Relaxed structures from a DFT study of atomic C adsorbed on Si-terminated ZrSi2(021) (axes c < a < b)

They can include metastable forms and reference structures, such as a clean host or a free molecule. Learned potentials proposed many of the starting structures, and made any amorphous part.

A slab (CSi36Zr18), relaxed in rev-vdW-DF2 with the first 30 atoms held:
55
Lattice="9.9472 0 0 -3.7619 9.2084 0 0 0 22.5" pbc="T T F"
Si 2.498 0.55 6
Si 4.559 3.619 6
Si 6.621 6.689 6
Si 7.399 1.712 6.352
Si -0.487 4.781 6.352
Si 1.575 7.851 6.352
Zr 9.669 0.187 7.045
Zr 1.783 3.256 7.045
Zr 3.845 6.326 7.045
Zr 4.782 1.242 7.301
Zr 6.844 4.311 7.301
Zr -1.041 7.381 7.301
Si -0.833 2.787 7.994
Si 1.229 5.856 7.994
Si 3.291 8.926 7.994
Si 2.007 0.879 8.345
Si 4.068 3.949 8.345
Si 6.13 7.018 8.345
Si 5.917 2.707 9.291
Si -1.969 5.777 9.291
Si 0.093 8.846 9.291
Si 8.756 0.8 9.642
Si 0.871 3.869 9.642
Si 2.932 6.939 9.642
Zr 3.141 2.345 10.335
Zr 5.202 5.414 10.335
Zr -2.683 8.484 10.335
Zr 6.14 0.33 10.591
Zr 8.202 3.4 10.591
Zr 0.316 6.469 10.591
Si 0.504 1.877 11.289
Si 2.576 4.963 11.289
Si 4.655 8.009 11.317
Si 5.393 3.043 11.642
Si -2.465 6.11 11.633
Si -0.415 9.204 11.642
Si 7.222 1.814 12.59
Si -0.654 4.894 12.617
Si 1.413 7.976 12.59
Si 2.226 2.959 12.981
Si 4.288 5.996 12.996
Si -3.567 9.11 12.996
Zr 6.573 4.465 13.616
Zr -1.286 7.574 13.616
Zr 4.531 1.411 13.651
Zr -0.431 2.509 13.883
Zr 1.638 5.589 13.883
Zr 3.732 8.629 13.903
Si 1.819 1.08 14.519
Si 3.812 4.047 14.519
Si 5.947 7.142 14.694
Si 7 1.969 14.927
Si 1.186 8.122 14.927
C 7.411 6.158 15.008
Si -1.013 5.135 15.072

A slab (CSi36Zr18), relaxed in rev-vdW-DF2 with the first 30 atoms held:
55
Lattice="9.9472 0 0 -3.7619 9.2084 0 0 0 22.5" pbc="T T F"
Si 2.498 0.55 6
Si 4.559 3.619 6
Si 6.621 6.689 6
Si 7.399 1.712 6.352
Si -0.487 4.781 6.352
Si 1.575 7.851 6.352
Zr 9.669 0.187 7.045
Zr 1.783 3.256 7.045
Zr 3.845 6.326 7.045
Zr 4.782 1.242 7.301
Zr 6.844 4.311 7.301
Zr -1.041 7.381 7.301
Si -0.833 2.787 7.994
Si 1.229 5.856 7.994
Si 3.291 8.926 7.994
Si 2.007 0.879 8.345
Si 4.068 3.949 8.345
Si 6.13 7.018 8.345
Si 5.917 2.707 9.291
Si -1.969 5.777 9.291
Si 0.093 8.846 9.291
Si 8.756 0.8 9.642
Si 0.871 3.869 9.642
Si 2.932 6.939 9.642
Zr 3.141 2.345 10.335
Zr 5.202 5.414 10.335
Zr -2.683 8.484 10.335
Zr 6.14 0.33 10.591
Zr 8.202 3.4 10.591
Zr 0.316 6.469 10.591
Si 0.515 1.875 11.287
Si 2.581 4.948 11.253
Si 4.645 8.023 11.286
Si -2.485 6.113 11.649
Si -0.414 9.197 11.649
Si 5.402 3.053 11.672
Si 7.242 1.817 12.575
Si -0.666 4.869 12.591
Si 1.426 7.984 12.591
Si 2.256 2.918 13.002
Si 4.337 6.016 13.002
Si -3.593 9.095 13.026
Zr 4.539 1.388 13.639
Zr 6.617 4.481 13.639
Zr -1.294 7.551 13.633
Zr 1.687 5.548 13.84
Zr -0.405 2.515 13.886
Zr 3.704 8.632 13.886
Si 1.804 1.016 14.54
Si 3.903 4.059 14.493
Si 5.926 7.154 14.54
Si 7.009 1.972 14.902
Si -0.821 5.056 15.061
Si 1.193 8.054 15.061
C 0.115 6.602 15.172
